Relaxed structures from a DFT study of CH3CHCH3 adsorbed on Co/Si-terminated CoSi(100)

They can include metastable forms and reference structures, such as a clean host or a free molecule. Learned potentials proposed many of the starting structures, and made any amorphous part.

A slab (C3Co48H7Si48), relaxed in rev-vdW-DF2 with the first 48 atoms held:
106
Lattice="12.4992 0 0 -3.1248 9.3744 0 0 0 25" pbc="T T F"
Co 0 2.219 6
Co 6.25 2.219 6
Co 3.125 5.344 6
Co 9.374 5.344 6
Co 0 8.469 6
Co 6.25 8.469 6
Si 0.983 0 6.055
Si 7.232 0 6.055
Si 4.107 3.125 6.055
Si 10.357 3.125 6.055
Si 0.983 6.25 6.055
Si 7.232 6.25 6.055
Si 4.687 0.58 6.874
Si 10.937 0.58 6.874
Co 2.468 1.562 6.929
Co 8.718 1.562 6.929
Si 1.562 3.704 6.874
Si 7.812 3.704 6.874
Co -0.657 4.687 6.929
Co 5.593 4.687 6.929
Si -1.562 6.829 6.874
Si 4.687 6.829 6.874
Co 2.468 7.812 6.929
Co 8.718 7.812 6.929
Co 4.687 2.468 8.21
Co 10.937 2.468 8.21
Co 1.562 5.593 8.21
Co 7.812 5.593 8.21
Co -1.562 8.718 8.21
Co 4.687 8.718 8.21
Si 0.58 1.562 8.264
Si 6.829 1.562 8.264
Si 3.704 4.687 8.264
Si 9.954 4.687 8.264
Si 0.58 7.812 8.264
Si 6.829 7.812 8.264
Co 5.344 0 9.139
Co 11.594 0 9.139
Si 3.125 0.983 9.084
Si 9.374 0.983 9.084
Co 2.219 3.125 9.139
Co 8.469 3.125 9.139
Si 0 4.107 9.084
Si 6.25 4.107 9.084
Co -0.906 6.25 9.139
Co 5.344 6.25 9.139
Si 3.125 7.232 9.084
Si 9.374 7.232 9.084
Co 0.013 2.216 10.425
Co 6.268 2.225 10.429
Co 3.134 5.343 10.422
Co 9.39 5.341 10.418
Co 0.012 8.468 10.427
Co 6.261 8.462 10.428
Si 4.115 3.126 10.489
Si 10.358 3.122 10.493
Si 7.229 6.244 10.492
Si 0.982 6.253 10.491
Si -2.142 9.373 10.494
Si 4.109 9.371 10.491
Si 4.696 0.572 11.304
Si 10.946 0.565 11.302
Co 2.483 1.54 11.31
Co 8.738 1.527 11.309
Si 1.565 3.697 11.299
Si 7.827 3.685 11.303
Co -0.639 4.661 11.311
Si -1.558 6.819 11.302
Si 4.702 6.823 11.316
Co 2.482 7.794 11.31
Co 8.732 7.782 11.309
Co 5.617 4.657 11.361
Co 4.737 2.479 12.597
Co 10.993 2.485 12.607
Co 1.602 5.625 12.609
Co 7.848 5.591 12.588
Co -1.52 8.736 12.612
Co 4.725 8.758 12.613
Si 0.616 1.542 12.848
Si 3.711 4.67 12.755
Si 9.979 4.673 12.837
Si 0.606 7.801 12.844
Si 6.845 7.777 12.847
Si 6.852 1.567 12.864
Co 2.216 3.081 13.406
Co 8.498 3.059 13.391
Co -0.914 6.197 13.407
Co 5.304 6.208 13.443
Co 2.209 9.328 13.419
Co 8.462 9.314 13.405
Si 9.481 0.935 13.463
Si 3.218 0.954 13.468
Si 0.102 4.072 13.471
Si 3.208 7.211 13.464
Si 9.46 7.181 13.462
Si 6.372 4.049 13.598
H 5.347 5.793 15.224
C 5.826 4.746 15.343
H 3.857 3.778 15.499
H 7.811 5.615 15.693
C 4.782 3.912 16.084
C 7.072 4.984 16.206
H 5.178 2.908 16.305
H 7.556 4.024 16.45
H 4.511 4.393 17.04
H 6.797 5.476 17.155

A slab (C3Co48H7Si48), relaxed in rev-vdW-DF2 with the first 48 atoms held:
106
Lattice="12.4992 0 0 -3.1248 9.3744 0 0 0 25" pbc="T T F"
Co 0 2.219 6
Co 6.25 2.219 6
Co 3.125 5.344 6
Co 9.374 5.344 6
Co 0 8.469 6
Co 6.25 8.469 6
Si 0.983 0 6.055
Si 7.232 0 6.055
Si 4.107 3.125 6.055
Si 10.357 3.125 6.055
Si 0.983 6.25 6.055
Si 7.232 6.25 6.055
Si 4.687 0.58 6.874
Si 10.937 0.58 6.874
Co 2.468 1.562 6.929
Co 8.718 1.562 6.929
Si 1.562 3.704 6.874
Si 7.812 3.704 6.874
Co -0.657 4.687 6.929
Co 5.593 4.687 6.929
Si -1.562 6.829 6.874
Si 4.687 6.829 6.874
Co 2.468 7.812 6.929
Co 8.718 7.812 6.929
Co 4.687 2.468 8.21
Co 10.937 2.468 8.21
Co 1.562 5.593 8.21
Co 7.812 5.593 8.21
Co -1.562 8.718 8.21
Co 4.687 8.718 8.21
Si 0.58 1.562 8.264
Si 6.829 1.562 8.264
Si 3.704 4.687 8.264
Si 9.954 4.687 8.264
Si 0.58 7.812 8.264
Si 6.829 7.812 8.264
Co 5.344 0 9.139
Co 11.594 0 9.139
Si 3.125 0.983 9.084
Si 9.374 0.983 9.084
Co 2.219 3.125 9.139
Co 8.469 3.125 9.139
Si 0 4.107 9.084
Si 6.25 4.107 9.084
Co -0.906 6.25 9.139
Co 5.344 6.25 9.139
Si 3.125 7.232 9.084
Si 9.374 7.232 9.084
Co 0.017 2.218 10.424
Co 6.266 2.23 10.427
Co 3.139 5.343 10.428
Co 9.387 5.34 10.421
Co 0.009 8.465 10.425
Co 6.261 8.463 10.427
Si 7.233 0.001 10.486
Si 4.111 3.133 10.493
Si 10.36 3.124 10.491
Si 0.983 6.249 10.491
Si 7.228 6.237 10.503
Si -2.142 9.371 10.494
Si 4.689 0.57 11.298
Si 10.953 0.565 11.297
Co 2.48 1.539 11.308
Co 8.741 1.529 11.305
Si 1.571 3.698 11.303
Si 7.826 3.689 11.305
Co -0.638 4.661 11.311
Si -1.557 6.817 11.302
Si 4.696 6.832 11.306
Co 2.478 7.796 11.302
Co 8.735 7.776 11.31
Co 5.614 4.655 11.375
Co 4.727 2.466 12.586
Co 11.004 2.483 12.601
Co 1.609 5.625 12.611
Co 7.844 5.58 12.617
Co -1.52 8.732 12.613
Co 4.728 8.778 12.607
Si 0.622 1.54 12.848
Si 6.847 1.578 12.84
Si 3.728 4.671 12.812
Si 9.986 4.674 12.844
Si 0.607 7.801 12.845
Si 6.857 7.792 12.829
Co 8.525 3.049 13.373
Co 2.217 3.079 13.41
Co -0.909 6.197 13.406
Co 5.31 6.251 13.4
Si 3.208 7.224 13.444
Co 2.208 9.333 13.412
Co 8.472 9.313 13.4
Si 9.494 0.93 13.454
Si 3.215 0.95 13.469
Si 0.105 4.073 13.471
Si 9.459 7.175 13.467
Si 6.372 4.029 13.627
H 5.299 6.208 15.372
C 5.947 4.081 15.521
H 4.911 3.709 15.607
H 7.009 5.968 15.875
C 5.997 5.547 15.961
H 6.788 2.139 16.077
H 7.937 3.495 16.206
C 6.882 3.202 16.35
H 5.657 5.671 17.005
H 6.66 3.294 17.428

A slab (C3Co48H7Si48), relaxed in rev-vdW-DF2 with the first 48 atoms held:
106
Lattice="12.4992 0 0 -3.1248 9.3744 0 0 0 25" pbc="T T F"
Co 0 2.219 6
Co 6.25 2.219 6
Co 3.125 5.344 6
Co 9.374 5.344 6
Co 0 8.469 6
Co 6.25 8.469 6
Si 0.983 0 6.055
Si 7.232 0 6.055
Si 4.107 3.125 6.055
Si 10.357 3.125 6.055
Si 0.983 6.25 6.055
Si 7.232 6.25 6.055
Si 4.687 0.58 6.874
Si 10.937 0.58 6.874
Co 2.468 1.562 6.929
Co 8.718 1.562 6.929
Si 1.562 3.704 6.874
Si 7.812 3.704 6.874
Co -0.657 4.687 6.929
Co 5.593 4.687 6.929
Si -1.562 6.829 6.874
Si 4.687 6.829 6.874
Co 2.468 7.812 6.929
Co 8.718 7.812 6.929
Co 4.687 2.468 8.21
Co 10.937 2.468 8.21
Co 1.562 5.593 8.21
Co 7.812 5.593 8.21
Co -1.562 8.718 8.21
Co 4.687 8.718 8.21
Si 0.58 1.562 8.264
Si 6.829 1.562 8.264
Si 3.704 4.687 8.264
Si 9.954 4.687 8.264
Si 0.58 7.812 8.264
Si 6.829 7.812 8.264
Co 5.344 0 9.139
Co 11.594 0 9.139
Si 3.125 0.983 9.084
Si 9.374 0.983 9.084
Co 2.219 3.125 9.139
Co 8.469 3.125 9.139
Si 0 4.107 9.084
Si 6.25 4.107 9.084
Co -0.906 6.25 9.139
Co 5.344 6.25 9.139
Si 3.125 7.232 9.084
Si 9.374 7.232 9.084
Co 0.017 2.218 10.424
Co 6.264 2.216 10.425
Co 3.139 5.339 10.427
Co 9.387 5.34 10.428
Co 0.011 8.475 10.426
Co 6.262 8.465 10.428
Si 0.984 0.004 10.495
Si 4.107 3.123 10.489
Si 10.36 3.119 10.495
Si 0.985 6.249 10.483
Si 7.233 6.247 10.493
Si 4.109 9.373 10.495
Si 4.691 0.57 11.307
Si 10.948 0.57 11.305
Co 8.742 1.534 11.314
Co 2.479 1.561 11.326
Si 1.583 3.691 11.318
Si 7.821 3.692 11.304
Co -0.641 4.661 11.305
Co 5.609 4.657 11.31
Si -1.555 6.818 11.305
Si 4.693 6.816 11.306
Co 2.481 7.786 11.306
Co 8.735 7.785 11.314
Co 4.73 2.485 12.6
Co 11.005 2.492 12.621
Co 1.6 5.611 12.592
Co 7.857 5.612 12.611
Co -1.516 8.732 12.609
Co 4.732 8.735 12.613
Si 6.858 1.543 12.839
Si 3.71 4.64 12.825
Si 9.981 4.671 12.842
Si 0.611 7.796 12.846
Si 6.854 7.787 12.845
Si 0.634 1.54 12.855
Co 8.466 3.069 13.409
Si 0.096 4.077 13.446
Co -0.904 6.192 13.417
Co 5.321 6.185 13.41
Co 2.212 9.32 13.409
Co 8.468 9.322 13.404
Si 3.218 0.946 13.492
Si 9.48 0.946 13.475
Si 6.344 4.061 13.466
Si 3.212 7.186 13.469
Si 9.473 7.193 13.475
Co 2.221 3.028 13.601
C 2.126 3.329 15.609
H 4.208 4.027 15.739
H 1.725 4.353 15.72
H 0.164 2.39 15.946
H 3.993 2.308 16.141
H 1.546 1.307 16.209
C 3.526 3.303 16.212
C 1.199 2.348 16.32
H 3.466 3.57 17.286
H 1.171 2.571 17.404

A slab (C3Co48H7Si48), relaxed in rev-vdW-DF2 with the first 48 atoms held:
106
Lattice="12.4992 0 0 -3.1248 9.3744 0 0 0 25" pbc="T T F"
Co 0 2.219 6
Co 6.25 2.219 6
Co 3.125 5.344 6
Co 9.374 5.344 6
Co 0 8.469 6
Co 6.25 8.469 6
Si 0.983 0 6.055
Si 7.232 0 6.055
Si 4.107 3.125 6.055
Si 10.357 3.125 6.055
Si 0.983 6.25 6.055
Si 7.232 6.25 6.055
Si 4.687 0.58 6.874
Si 10.937 0.58 6.874
Co 2.468 1.562 6.929
Co 8.718 1.562 6.929
Si 1.562 3.704 6.874
Si 7.812 3.704 6.874
Co -0.657 4.687 6.929
Co 5.593 4.687 6.929
Si -1.562 6.829 6.874
Si 4.687 6.829 6.874
Co 2.468 7.812 6.929
Co 8.718 7.812 6.929
Co 4.687 2.468 8.21
Co 10.937 2.468 8.21
Co 1.562 5.593 8.21
Co 7.812 5.593 8.21
Co -1.562 8.718 8.21
Co 4.687 8.718 8.21
Si 0.58 1.562 8.264
Si 6.829 1.562 8.264
Si 3.704 4.687 8.264
Si 9.954 4.687 8.264
Si 0.58 7.812 8.264
Si 6.829 7.812 8.264
Co 5.344 0 9.139
Co 11.594 0 9.139
Si 3.125 0.983 9.084
Si 9.374 0.983 9.084
Co 2.219 3.125 9.139
Co 8.469 3.125 9.139
Si 0 4.107 9.084
Si 6.25 4.107 9.084
Co -0.906 6.25 9.139
Co 5.344 6.25 9.139
Si 3.125 7.232 9.084
Si 9.374 7.232 9.084
Co 0.019 2.218 10.423
Co 6.265 2.225 10.426
Co 3.137 5.343 10.427
Co 9.385 5.338 10.422
Co 0.01 8.464 10.426
Co 6.262 8.472 10.427
Si 7.234 0.006 10.492
Si 4.109 3.13 10.491
Si 10.361 3.125 10.486
Si 0.982 6.248 10.494
Si 7.229 6.238 10.497
Si -2.141 9.37 10.494
Si 4.689 0.571 11.298
Si 10.959 0.566 11.296
Co 2.482 1.538 11.308
Co 8.74 1.544 11.326
Si 1.572 3.698 11.305
Si 7.821 3.684 11.327
Co -0.639 4.659 11.31
Co 5.604 4.658 11.34
Si -1.558 6.814 11.302
Si 4.69 6.837 11.29
Co 2.48 7.794 11.305
Co 8.733 7.776 11.308
Co 4.729 2.482 12.591
Co 11.008 2.484 12.597
Co 1.609 5.619 12.615
Co 7.835 5.578 12.607
Co -1.52 8.729 12.613
Co 4.733 8.769 12.613
Si 0.625 1.543 12.848
Si 6.84 1.573 12.818
Si 3.736 4.673 12.839
Si 9.973 4.654 12.831
Si 0.605 7.794 12.847
Si 6.871 7.792 12.849
Co 8.518 3.013 13.447
Co 2.22 3.077 13.411
Co -0.919 6.191 13.406
Co 5.319 6.251 13.36
Co 2.208 9.33 13.408
Co 8.484 9.314 13.396
Si 3.219 0.949 13.466
Si 9.51 0.918 13.456
Si 0.102 4.071 13.471
Si 3.216 7.213 13.45
Si 9.455 7.167 13.465
Si 6.315 4.085 13.61
H 8.347 2.846 15.3
C 6.347 3.82 15.535
H 5.832 2.857 15.702
H 8.382 4.613 15.76
C 7.829 3.672 15.89
H 4.59 4.97 16.135
H 6.106 5.913 16.104
C 5.671 4.926 16.341
H 7.974 3.329 16.931
H 5.8 4.766 17.426

A slab (C3Co48H7Si48), relaxed in rev-vdW-DF2 with the first 48 atoms held:
106
Lattice="12.4992 0 0 -3.1248 9.3744 0 0 0 25" pbc="T T F"
Co 0 2.219 6
Co 6.25 2.219 6
Co 3.125 5.344 6
Co 9.374 5.344 6
Co 0 8.469 6
Co 6.25 8.469 6
Si 0.983 0 6.055
Si 7.232 0 6.055
Si 4.107 3.125 6.055
Si 10.357 3.125 6.055
Si 0.983 6.25 6.055
Si 7.232 6.25 6.055
Si 4.687 0.58 6.874
Si 10.937 0.58 6.874
Co 2.468 1.562 6.929
Co 8.718 1.562 6.929
Si 1.562 3.704 6.874
Si 7.812 3.704 6.874
Co -0.657 4.687 6.929
Co 5.593 4.687 6.929
Si -1.562 6.829 6.874
Si 4.687 6.829 6.874
Co 2.468 7.812 6.929
Co 8.718 7.812 6.929
Co 4.687 2.468 8.21
Co 10.937 2.468 8.21
Co 1.562 5.593 8.21
Co 7.812 5.593 8.21
Co -1.562 8.718 8.21
Co 4.687 8.718 8.21
Si 0.58 1.562 8.264
Si 6.829 1.562 8.264
Si 3.704 4.687 8.264
Si 9.954 4.687 8.264
Si 0.58 7.812 8.264
Si 6.829 7.812 8.264
Co 5.344 0 9.139
Co 11.594 0 9.139
Si 3.125 0.983 9.084
Si 9.374 0.983 9.084
Co 2.219 3.125 9.139
Co 8.469 3.125 9.139
Si 0 4.107 9.084
Si 6.25 4.107 9.084
Co -0.906 6.25 9.139
Co 5.344 6.25 9.139
Si 3.125 7.232 9.084
Si 9.374 7.232 9.084
Co 0.01 2.215 10.426
Co 6.263 2.223 10.424
Co 3.135 5.342 10.417
Co 9.388 5.343 10.427
Co 0.013 8.467 10.427
Co 6.264 8.465 10.421
Si 4.112 3.122 10.489
Si 10.359 3.123 10.494
Si 0.983 6.252 10.496
Si 7.234 6.252 10.487
Si -2.142 9.372 10.496
Si 4.108 9.369 10.484
Si 4.695 0.573 11.299
Si 10.94 0.567 11.303
Co 2.483 1.539 11.309
Co 8.732 1.536 11.302
Si 1.564 3.697 11.3
Si 7.824 3.695 11.303
Co -0.637 4.663 11.311
Co 5.612 4.675 11.328
Si -1.555 6.822 11.306
Si 4.688 6.809 11.327
Co 2.48 7.783 11.323
Co 8.731 7.785 11.314
Co 4.738 2.491 12.609
Co 10.982 2.486 12.612
Co 1.621 5.622 12.611
Co 7.86 5.614 12.606
Co -1.515 8.74 12.615
Co 4.715 8.718 12.578
Si 0.607 1.543 12.847
Si 6.871 1.538 12.849
Si 3.721 4.661 12.765
Si 9.986 4.671 12.84
Si 6.838 7.774 12.848
Si 0.614 7.795 12.863
Co 2.212 3.076 13.406
Co 8.472 3.07 13.402
Co -0.911 6.198 13.41
Co 2.212 9.339 13.393
Co 8.451 9.319 13.406
Si 9.456 0.929 13.458
Si 3.222 0.952 13.464
Si 0.102 4.076 13.468
Si 6.363 4.052 13.485
Co 5.352 6.133 13.482
Si 9.47 7.197 13.472
Si 3.209 7.213 13.597
H 5.074 6.229 15.19
C 4.01 6.713 15.322
H 3.012 4.761 15.518
H 4.867 8.714 15.612
C 3.221 5.667 16.11
C 4.292 7.961 16.168
H 2.253 6.085 16.43
H 3.343 8.423 16.484
H 3.778 5.362 17.012
H 4.859 7.692 17.075
